Relaxed structures from a DFT study of the reaction GeH4(g) + H* → GeH3* + H2(g) (exchange with a surface group; the molecule's Ge atom gives one of its own H atoms to the leaving group, and takes the surface's) at a surface Si atom on H-covered Si(001)-2×1, with one P atom just under the site

They can include metastable forms and reference structures, such as a clean host or a free molecule. Learned potentials proposed many of the starting structures, and made any amorphous part.

A slab (GeH50PSi111, net moment 1 μB), relaxed in r2SCAN+rVV10 with the first 64 atoms held:
163
Lattice="15.3748 0 0 0 15.3748 0 0 0 27.5" pbc="T T F"
H 1.922 0.789 6
H 5.766 0.789 6
H 9.609 0.789 6
H 13.453 0.789 6
H 1.922 3.055 6
H 5.766 3.055 6
H 9.609 3.055 6
H 13.453 3.055 6
H 1.922 4.633 6
H 5.766 4.633 6
H 9.609 4.633 6
H 13.453 4.633 6
H 1.922 6.899 6
H 5.766 6.899 6
H 9.609 6.899 6
H 13.453 6.899 6
H 1.922 8.476 6
H 5.766 8.476 6
H 9.609 8.476 6
H 13.453 8.476 6
H 1.922 10.742 6
H 5.766 10.742 6
H 9.609 10.742 6
H 13.453 10.742 6
H 1.922 12.32 6
H 5.766 12.32 6
H 9.609 12.32 6
H 13.453 12.32 6
H 1.922 14.586 6
H 5.766 14.586 6
H 9.609 14.586 6
H 13.453 14.586 6
Si 1.922 1.922 6.968
Si 5.766 1.922 6.968
Si 9.609 1.922 6.968
Si 13.453 1.922 6.968
Si 1.922 5.766 6.968
Si 5.766 5.766 6.968
Si 9.609 5.766 6.968
Si 13.453 5.766 6.968
Si 1.922 9.609 6.968
Si 5.766 9.609 6.968
Si 9.609 9.609 6.968
Si 13.453 9.609 6.968
Si 1.922 13.453 6.968
Si 5.766 13.453 6.968
Si 9.609 13.453 6.968
Si 13.453 13.453 6.968
Si 0 1.922 8.327
Si 3.844 1.922 8.327
Si 7.687 1.922 8.327
Si 11.531 1.922 8.327
Si 0 5.766 8.327
Si 3.844 5.766 8.327
Si 7.687 5.766 8.327
Si 11.531 5.766 8.327
Si 0 9.609 8.327
Si 3.844 9.609 8.327
Si 7.687 9.609 8.327
Si 11.531 9.609 8.327
Si 0 13.453 8.327
Si 3.844 13.453 8.327
Si 7.687 13.453 8.327
Si 11.531 13.453 8.327
Si 11.562 -0.001 9.684
Si 15.337 0 9.685
Si 3.877 3.846 9.683
Si 7.659 3.842 9.674
Si 11.567 3.846 9.684
Si 15.346 3.845 9.685
Si 3.876 7.685 9.684
Si 7.658 7.689 9.673
Si 11.566 7.684 9.684
Si 15.346 7.687 9.684
Si 3.873 11.533 9.681
Si 7.655 11.533 9.682
Si 11.563 11.533 9.683
Si 15.338 11.531 9.685
Si 3.872 15.373 9.682
Si 7.654 15.373 9.682
Si 1.917 -0.001 10.955
Si 1.928 3.843 10.96
Si 9.604 3.821 10.952
Si 1.927 7.689 10.96
Si 9.603 7.709 10.952
Si 1.919 11.533 10.955
Si 9.608 11.544 10.954
Si 9.607 15.361 10.955
Si 5.779 3.828 11.113
Si 13.455 3.842 11.123
Si 5.778 7.702 11.113
Si 13.455 7.69 11.122
Si 5.763 11.542 11.115
Si 13.449 11.533 11.128
Si 5.762 15.363 11.115
Si 13.448 15.373 11.129
Si 9.645 5.764 12.219
Si 1.919 1.919 12.27
Si 9.607 1.905 12.253
Si 1.957 5.766 12.274
Si 1.919 9.613 12.27
Si 9.608 9.626 12.251
Si 1.918 13.453 12.271
Si 9.604 13.452 12.273
Si 5.755 1.908 12.508
Si 13.447 1.924 12.529
Si 5.782 5.765 12.479
Si 13.467 5.767 12.511
Si 5.756 9.621 12.509
Si 13.445 9.608 12.528
Si 5.766 13.452 12.524
Si 13.443 13.453 12.53
P 7.844 5.763 13.64
Si 7.787 1.905 13.725
Si 7.791 9.619 13.723
Si 0.109 1.923 13.766
Si 3.734 1.915 13.758
Si 11.403 1.916 13.757
Si 0.13 5.765 13.762
Si 3.776 5.768 13.793
Si 11.427 5.767 13.756
Si 0.107 9.61 13.764
Si 3.734 9.617 13.759
Si 11.401 9.615 13.757
Si 7.793 13.45 13.766
Si 0.104 13.453 13.764
Si 3.733 13.453 13.76
Si 11.41 13.452 13.77
Si 8.396 3.856 14.847
Si 10.785 3.845 14.94
Si 8.383 7.671 14.869
Si 10.775 7.688 14.941
Si 0.718 -0.001 14.982
Si 8.4 0.007 14.971
Si 10.8 0.002 14.976
Si 0.733 3.844 14.981
Si 3.143 3.835 14.986
Si 0.728 7.689 14.978
Si 3.136 7.699 14.985
Si 0.717 11.532 14.982
Si 3.125 11.535 14.982
Si 8.397 11.517 14.971
Si 10.797 11.528 14.976
Si 3.126 15.372 14.981
H 7.754 4.077 16.175
H 0.185 0.002 16.378
H 3.663 0.002 16.374
H 7.849 0.023 16.359
H 11.34 0.015 16.368
H 3.674 3.825 16.381
H 0.204 3.851 16.378
H 11.25 3.871 16.359
H 0.2 7.681 16.375
H 3.654 7.716 16.385
H 11.244 7.659 16.358
H 0.184 11.529 16.377
H 3.664 11.53 16.375
H 7.841 11.506 16.357
H 11.337 11.516 16.368
H 6.044 6.477 16.734
Ge 7.289 7.336 16.955
H 6.856 8.677 17.54
H 8.193 6.627 17.958
